Relaxed crystal structures

AuSbO (Imma), relaxed in r2SCAN+rVV10:
{"group": "Imma", "cell": {"a": 4.051, "b": 4.512, "c": 14.063}, "sites": [["Au", "4e", 0, 0.25, 0.0611], ["Sb", "4e", 0, 0.25, 0.846], ["O", "4e", 0, 0.25, 0.6986]]}

AuSbO (C2/c), relaxed in r2SCAN+rVV10:
{"group": "C2/c", "cell": {"a": 17.141, "b": 4.887, "c": 5.513, "beta": 103.86}, "sites": [["Au", "4a", 0, 0, 0], ["Au", "4e", 0, 0.5017, 0.25], ["Sb", "8f", 0.1545, 0.2445, 0.1345], ["O", "8f", 0.1887, 0.5724, 0.3527]]}

AuSbO (P-1), relaxed in r2SCAN+rVV10:
{"group": "P-1", "cell": {"a": 5.051, "b": 5.561, "c": 49.043, "alpha": 91.09, "beta": 91.03, "gamma": 89.91}, "sites": [["Sb", "2i", 0.0534, 0.1855, 0.0319], ["Sb", "2i", 0.4592, 0.6851, 0.0319], ["Sb", "2i", 0.4698, 0.2012, 0.0943], ["Sb", "2i", 0.0647, 0.7015, 0.0942], ["Sb", "2i", 0.5783, 0.8556, 0.1577], ["Sb", "2i", 0.9758, 0.3552, 0.1577], ["Sb", "2i", 1.0133, 0.9104, 0.2201], ["Sb", "2i", 0.6131, 0.412, 0.2227], ["O", "2i", 0.258, 0.0434, 0.0634], ["O", "2i", 0.2647, 0.5434, 0.0633], ["O", "2i", 0.1583, 0.8659, 0.0148], ["O", "2i", 0.3482, 0.3654, 0.0147], ["O", "2i", 0.362, 0.8885, 0.112], ["O", "2i", 0.1787, 0.389, 0.1119], ["O", "2i", 0.8217, 1.0079, 0.1867], ["O", "2i", 0.7421, 0.508, 0.1868], ["O", "2i", 0.6892, 0.1642, 0.1394], ["O", "2i", 0.8586, 0.6636, 0.1395], ["O", "2i", 0.9338, 0.2339, 0.2348], ["O", "2i", 0.7203, 0.7324, 0.2369], ["Sb", "2i", 0.6212, 0.2405, 0.2946], ["Sb", "2i", 0.1339, 0.7621, 0.2918], ["Sb", "2i", 0.1336, 0.2134, 0.3247], ["Sb", "2i", 0.6362, 0.715, 0.3203], ["Au", "2i", 0.145, -0.0244, 0.3747], ["Au", "2i", 0.1454, 0.4767, 0.3753], ["Au", "2i", 0.6477, 0.2259, 0.3776], ["Au", "2i", 0.6431, 0.7254, 0.3751], ["Au", "2i", 0.4872, -0.0151, 0.4259], ["Au", "2i", 0.4878, 0.4873, 0.4259], ["Au", "2i", -0.0101, 0.2368, 0.4267], ["Au", "2i", -0.0124, 0.737, 0.4245], ["Au", "2i", 0.8299, -0.0057, 0.4753], ["Au", "2i", 0.83, 0.497, 0.4753], ["Au", "2i", 0.3321, 0.2457, 0.4753], ["Au", "2i", 0.3276, 0.7455, 0.4752]]}

AuSbO (P-1), relaxed in r2SCAN+rVV10:
{"group": "P-1", "cell": {"a": 4.918, "b": 5.523, "c": 49.538, "alpha": 92.86, "beta": 90.7, "gamma": 90.51}, "sites": [["Sb", "2i", 0.0451, 0.1908, 0.0318], ["Sb", "2i", 0.4635, 0.6934, 0.0316], ["Sb", "2i", 0.4714, 0.2249, 0.0935], ["Sb", "2i", 0.0531, 0.7222, 0.0932], ["Sb", "2i", 0.5636, 0.8968, 0.1565], ["Sb", "2i", 0.9764, 0.3999, 0.1567], ["Sb", "2i", 0.9794, 0.9654, 0.2195], ["Sb", "2i", 0.5743, 0.4625, 0.2195], ["O", "2i", 0.2555, 0.055, 0.0629], ["O", "2i", 0.2597, 0.5548, 0.0626], ["O", "2i", 0.1557, 0.8664, 0.0146], ["O", "2i", 0.349, 0.3664, 0.0146], ["O", "2i", 0.3589, 0.9143, 0.1109], ["O", "2i", 0.1706, 0.4144, 0.1109], ["O", "2i", 0.8, 1.0662, 0.1859], ["O", "2i", 0.7477, 0.566, 0.186], ["O", "2i", 0.6774, 0.2052, 0.1387], ["O", "2i", 0.8579, 0.7054, 0.1387], ["O", "2i", 0.8857, 0.2899, 0.235], ["O", "2i", 0.6707, 0.7888, 0.2349], ["Sb", "2i", 0.4196, 0.3813, 0.2879], ["Sb", "2i", 0.1649, 0.8827, 0.2875], ["Au", "2i", 0.4021, 0.3531, 0.3436], ["Au", "2i", 0.2068, -0.1499, 0.3431], ["Au", "2i", 0.6857, -0.0596, 0.315], ["Au", "2i", 0.9117, 0.4403, 0.315], ["Sb", "2i", 0.3939, 0.1091, 0.3962], ["Au", "2i", 0.2306, 0.6049, 0.3935], ["Au", "2i", 0.7266, 0.7331, 0.3706], ["Au", "2i", 0.8853, 0.2289, 0.3714], ["Au", "2i", 0.2873, -0.0289, 0.4513], ["Au", "2i", 0.3074, 0.4737, 0.4503], ["Au", "2i", 0.7926, 0.2082, 0.4476], ["Sb", "2i", 0.8259, 0.6917, 0.4312], ["Au", "1b", 0, 0, 0.5], ["Au", "1g", 0, 0.5, 0.5], ["Au", "2i", 0.4988, 0.2508, 0.5006]]}

Sb2O3 (C2/m), no spin, relaxed in r2SCAN+rVV10:
{"group": "C2/m", "cell": {"a": 9.771, "b": 4.146, "c": 4.986, "beta": 97.23}, "sites": [["Sb", "4i", 0.153, 0, 0.7925], ["O", "2a", 0, 0, 0], ["O", "4i", 0.3077, 0, 0.0966]]}

AuSbO (P-1), relaxed in r2SCAN+rVV10:
{"group": "P-1", "cell": {"a": 4.997, "b": 5.548, "c": 49.639, "alpha": 90.34, "beta": 92.16, "gamma": 91.19}, "sites": [["Sb", "2i", 0.053, 0.1784, 0.0316], ["Sb", "2i", 0.4643, 0.6841, 0.0316], ["Sb", "2i", 0.4871, 0.195, 0.0932], ["Sb", "2i", 0.076, 0.6907, 0.093], ["Sb", "2i", 0.6155, 0.839, 0.1561], ["Sb", "2i", 1.0138, 0.346, 0.1553], ["Sb", "2i", 1.0161, 0.9027, 0.221], ["Sb", "2i", 0.5874, 0.394, 0.2164], ["O", "2i", 0.2668, 0.0358, 0.0627], ["O", "2i", 0.2763, 0.5354, 0.0628], ["O", "2i", 0.1568, 0.8618, 0.0146], ["O", "2i", 0.3488, 0.364, 0.0147], ["O", "2i", 0.3779, 0.8802, 0.1108], ["O", "2i", 0.1991, 0.3785, 0.111], ["O", "2i", 0.8909, 0.9778, 0.1838], ["O", "2i", 0.7509, 0.4785, 0.1825], ["O", "2i", 0.7311, 0.1447, 0.1371], ["O", "2i", 0.8826, 0.6494, 0.1369], ["O", "2i", 0.8982, 0.2247, 0.232], ["O", "2i", 0.6873, 0.7185, 0.2303], ["Au", "2i", 0.1723, 0.4075, 0.2842], ["Au", "2i", 0.1682, 0.9067, 0.2828], ["Au", "2i", 0.6662, 0.16, 0.285], ["Au", "2i", 0.6695, 0.6592, 0.2844], ["Au", "2i", 0.5134, 0.4033, 0.3346], ["Au", "2i", 0.5069, 0.9029, 0.3342], ["Au", "2i", 0.0072, 0.153, 0.3345], ["Au", "2i", 0.0065, 0.6548, 0.3341], ["Au", "2i", 0.8327, 0.3963, 0.3865], ["Au", "2i", 0.8549, 0.8961, 0.3857], ["Au", "2i", 0.3427, 0.1475, 0.3828], ["Au", "2i", 0.3425, 0.6486, 0.3823], ["Sb", "2i", 0.2003, 0.403, 0.4294], ["Sb", "2i", 0.5265, 0.9004, 0.4295], ["Sb", "2i", 0.6766, 0.4212, 0.4805], ["Sb", "2i", 0.0366, 0.8399, 0.4772]]}

AuSbO (P-1), relaxed in r2SCAN+rVV10:
{"group": "P-1", "cell": {"a": 4.866, "b": 5.503, "c": 50.032, "alpha": 90.18, "beta": 90.35, "gamma": 92.22}, "sites": [["Sb", "2i", 0.0422, 0.1718, 0.032], ["Sb", "2i", 0.4656, 0.6833, 0.0308], ["Sb", "2i", 0.4696, 0.188, 0.093], ["Sb", "2i", 0.0461, 0.6767, 0.0917], ["Sb", "2i", 0.5499, 0.8268, 0.1546], ["Sb", "2i", 0.9684, 0.3393, 0.1555], ["Sb", "2i", 0.9862, 0.8776, 0.2159], ["Sb", "2i", 0.5779, 0.3652, 0.2185], ["O", "2i", 0.2499, 0.0252, 0.0627], ["O", "2i", 0.2535, 0.5251, 0.0614], ["O", "2i", 0.1561, 0.8586, 0.0144], ["O", "2i", 0.3519, 0.3577, 0.0145], ["O", "2i", 0.3556, 0.8644, 0.1096], ["O", "2i", 0.1647, 0.3655, 0.1098], ["O", "2i", 0.7859, 0.9911, 0.1838], ["O", "2i", 0.7376, 0.4891, 0.1845], ["O", "2i", 0.6651, 0.1485, 0.1375], ["O", "2i", 0.8494, 0.6487, 0.1373], ["O", "2i", 0.8993, 0.1932, 0.232], ["O", "2i", 0.6834, 0.6892, 0.2331], ["Sb", "2i", 0.2279, 0.7634, 0.2811], ["Sb", "2i", 0.488, 0.2691, 0.2898], ["Au", "2i", 0.7316, 0.7775, 0.3069], ["Au", "2i", 0.9861, 0.26, 0.3161], ["Au", "2i", 0.4746, 0.2159, 0.346], ["Au", "2i", 0.2296, 0.7216, 0.3362], ["Sb", "2i", 0.8516, 0.5738, 0.3736], ["Au", "2i", 0.9616, 1.0944, 0.3743], ["Au", "2i", 0.2157, 0.4319, 0.4128], ["Au", "2i", 0.4264, 0.8535, 0.3867], ["Au", "2i", 0.6558, 0.1562, 0.4256], ["Au", "2i", 0.7451, 0.6589, 0.4324], ["Sb", "2i", 0.1437, 1.0276, 0.4494], ["Au", "2i", 0.304, 0.589, 0.4674], ["Au", "2i", 0.7214, 0.8388, 0.498], ["Au", "2i", 0.7916, 0.3411, 0.4782]]}

AuSbO (Pcca), relaxed in r2SCAN+rVV10:
{"group": "Pcca", "cell": {"a": 5.475, "b": 5.36, "c": 8.899}, "sites": [["Au", "4b", 0, 0.5, 0], ["Sb", "4c", 0, 0.2452, 0.25], ["O", "4d", 0.25, 0, 0.2963]]}

Sb2O3 (Pnma), no spin, relaxed in r2SCAN+rVV10:
{"group": "Pnma", "cell": {"a": 14.764, "b": 4.158, "c": 5.621}, "sites": [["Sb", "4c", 0.0986, 0.25, 0.1981], ["Sb", "4c", 0.3414, 0.25, 0.2528], ["O", "4c", 0.145, 0.25, 0.8655], ["O", "4c", 0.2155, 0.25, 0.3627], ["O", "4c", 0.39, 0.25, 0.5906]]}

Sb2O3 (P21/m), no spin, relaxed in r2SCAN+rVV10:
{"group": "P2_1/m", "cell": {"a": 8.812, "b": 4.164, "c": 5.608, "beta": 101.29}, "sites": [["Sb", "2e", 0.9322, 0.25, 0.7678], ["Sb", "2e", 0.6424, 0.25, 0.1167], ["O", "2e", 0.0422, 0.25, 0.1177], ["O", "2e", 0.7202, 0.25, 0.8125], ["O", "2e", 0.4213, 0.25, 0.9504]]}

AuSbO (P21/m), relaxed in r2SCAN+rVV10:
{"group": "P2_1/m", "cell": {"a": 5.664, "b": 4.142, "c": 58.459, "beta": 90.99}, "sites": [["Sb", "2e", 0.2016, 0.25, 0.0249], ["Sb", "2e", 0.2687, 0.25, 0.0862], ["Sb", "2e", 0.7148, 0.75, 0.1014], ["Sb", "2e", 0.7608, 0.75, 0.0401], ["Sb", "2e", 0.3257, 0.25, 0.151], ["Sb", "2e", 0.271, 0.25, 0.2127], ["Sb", "2e", 0.8302, 0.75, 0.2272], ["Sb", "2e", 0.7696, 0.75, 0.1664], ["O", "2e", 0.8734, 0.25, 0.0367], ["O", "2e", 0.3718, 0.25, 0.0544], ["O", "2e", 0.6065, 0.25, 0.0985], ["O", "2e", 0.3825, 0.75, 0.0896], ["O", "2e", 0.8742, 0.75, 0.072], ["O", "2e", 0.0947, 0.75, 0.0279], ["O", "2e", 0.6584, 0.25, 0.1626], ["O", "2e", 0.1701, 0.25, 0.1805], ["O", "2e", 0.9305, 0.25, 0.2228], ["O", "2e", 0.1597, 0.75, 0.2158], ["O", "2e", 0.6568, 0.75, 0.198], ["O", "2e", 0.4342, 0.75, 0.1536], ["Sb", "2e", 0.1116, 0.25, 0.2796], ["Sb", "2e", 0.4741, 0.75, 0.289], ["Au", "2e", 0.3543, 0.25, 0.3221], ["Au", "2e", 0.8433, 0.25, 0.3185], ["Sb", "2e", 0.1053, 0.75, 0.344], ["Sb", "2e", 0.617, 0.25, 0.3624], ["Au", "2e", 0.3692, 0.75, 0.3855], ["Au", "2e", 0.8747, 0.75, 0.3861], ["Au", "2e", 0.1236, 0.25, 0.411], ["Au", "2e", 0.622, 0.25, 0.4137], ["Au", "2e", 0.3718, 0.75, 0.4369], ["Au", "2e", 0.8765, 0.75, 0.4368], ["Au", "2e", 0.1237, 0.25, 0.4623], ["Au", "2e", 0.624, 0.25, 0.4629], ["Au", "2e", 0.3738, 0.75, 0.4873], ["Au", "2e", 0.8754, 0.75, 0.4872]]}

AuSbO (P21/m), relaxed in r2SCAN+rVV10:
{"group": "P2_1/m", "cell": {"a": 5.646, "b": 4.161, "c": 57.829, "beta": 89.15}, "sites": [["Sb", "2e", 0.1933, 0.25, 0.0252], ["Sb", "2e", 0.2406, 0.25, 0.0871], ["Sb", "2e", 0.6814, 0.75, 0.1025], ["Sb", "2e", 0.7478, 0.75, 0.0405], ["Sb", "2e", 0.2765, 0.25, 0.1527], ["Sb", "2e", 0.2084, 0.25, 0.2144], ["Sb", "2e", 0.7665, 0.75, 0.2304], ["Sb", "2e", 0.7155, 0.75, 0.1685], ["O", "2e", 0.8605, 0.25, 0.0371], ["O", "2e", 0.3542, 0.25, 0.055], ["O", "2e", 0.5753, 0.25, 0.0995], ["O", "2e", 0.3522, 0.75, 0.0906], ["O", "2e", 0.8511, 0.75, 0.0727], ["O", "2e", 0.0863, 0.75, 0.0282], ["O", "2e", 0.6038, 0.25, 0.1649], ["O", "2e", 0.1037, 0.25, 0.1822], ["O", "2e", 0.8692, 0.25, 0.2264], ["O", "2e", 0.0994, 0.75, 0.2184], ["O", "2e", 0.6025, 0.75, 0.2007], ["O", "2e", 0.3813, 0.75, 0.1559], ["Sb", "2e", 0.2836, 0.25, 0.275], ["Au", "2e", 0.5371, 0.75, 0.2956], ["Au", "2e", 1.0249, 0.75, 0.2944], ["Au", "2e", 0.284, 0.25, 0.3238], ["Au", "2e", 0.7849, 0.25, 0.3188], ["Au", "2e", 0.531, 0.75, 0.3476], ["Au", "2e", 0.0263, 0.75, 0.3471], ["Au", "2e", 0.2752, 0.25, 0.3737], ["Au", "2e", 0.7763, 0.25, 0.3707], ["Au", "2e", 0.5168, 0.75, 0.3992], ["Au", "2e", 0.024, 0.75, 0.3989], ["Sb", "2e", 0.767, 0.25, 0.4216], ["Sb", "2e", 0.2624, 0.75, 0.4419], ["Au", "2e", 0.5075, 0.25, 0.4659], ["Au", "2e", 0.0086, 0.25, 0.4658], ["Sb", "2e", 0.7528, 0.75, 0.4896]]}

AuSbO (P21/c), relaxed in r2SCAN+rVV10:
{"group": "P2_1/c", "cell": {"a": 29.353, "b": 4.161, "c": 11.408, "beta": 97.52}, "sites": [["Au", "4e", 0.0367, 0.0008, 0.2627], ["Au", "4e", 0.0373, 0.0026, 0.9294], ["Au", "4e", 0.0375, 0.5034, 0.0959], ["Au", "4e", 0.112, 0.5021, 0.2887], ["Au", "4e", 0.1122, 0.0027, 0.1184], ["Au", "4e", 0.1129, 0.5011, 0.9582], ["Sb", "4e", 0.194, 0.2467, 0.2263], ["Sb", "4e", 0.1951, 0.7401, 0.9037], ["Sb", "4e", 0.297, 0.2464, 0.5815], ["Sb", "4e", 0.3265, 0.7478, 0.811], ["Sb", "4e", 0.4196, 0.2498, 0.5947], ["Sb", "4e", 0.45, 0.7497, 0.8857], ["O", "4e", 0.3037, 0.7461, 0.6359], ["O", "4e", 0.3213, 0.2467, 0.7536], ["O", "4e", 0.3559, 0.2487, 0.5177], ["O", "4e", 0.3909, 0.7486, 0.7843], ["O", "4e", 0.4267, 0.7497, 0.5419], ["O", "4e", 0.4445, 0.2499, 0.437]]}

AuSbO (P21/m), no spin, relaxed in r2SCAN+rVV10:
{"group": "P2_1/m", "cell": {"a": 5.702, "b": 4.136, "c": 51.427, "beta": 91.36}, "sites": [["Au", "2e", 0.0061, 0.75, 0.0376], ["Au", "2e", 0.5114, 0.75, 0.0368], ["Au", "2e", 0.2631, 0.25, 0.0684], ["Au", "2e", 0.7632, 0.25, 0.0651], ["Au", "2e", 0.0148, 0.75, 0.0958], ["Au", "2e", 0.5259, 0.75, 0.0945], ["Au", "2e", 0.2727, 0.25, 0.1231], ["Au", "2e", 0.7758, 0.25, 0.1248], ["Au", "2e", 0.0259, 0.75, 0.1543], ["Au", "2e", 0.5444, 0.75, 0.1527], ["Au", "2e", 0.6266, 0.25, 0.2248], ["Sb", "2e", 0.2503, 0.25, 0.0109], ["Sb", "2e", 0.3237, 0.25, 0.1772], ["Sb", "2e", 0.8884, 0.75, 0.2055], ["Sb", "2e", 0.3418, 0.75, 0.2373], ["Sb", "2e", 0.846, 0.25, 0.2817], ["Sb", "2e", 0.4299, 0.75, 0.3054], ["Sb", "2e", 0.8857, 0.25, 0.3497], ["Sb", "2e", 0.2926, 0.75, 0.3755], ["Sb", "2e", 0.7549, 0.25, 0.42], ["Sb", "2e", 0.3328, 0.75, 0.4427], ["Sb", "2e", 0.7963, 0.25, 0.4872], ["O", "2e", 0.2304, 0.75, 0.2735], ["O", "2e", 0.5226, 0.25, 0.2973], ["O", "2e", 0.745, 0.75, 0.2886], ["O", "2e", 0.0278, 0.25, 0.3152], ["O", "2e", 0.1921, 0.25, 0.3697], ["O", "2e", 0.9873, 0.75, 0.3553], ["O", "2e", 0.1467, 0.75, 0.4099], ["O", "2e", 0.4293, 0.25, 0.4348], ["O", "2e", 0.6584, 0.75, 0.4279], ["O", "2e", 0.9413, 0.25, 0.4527], ["O", "2e", 0.8972, 0.75, 0.4929]]}
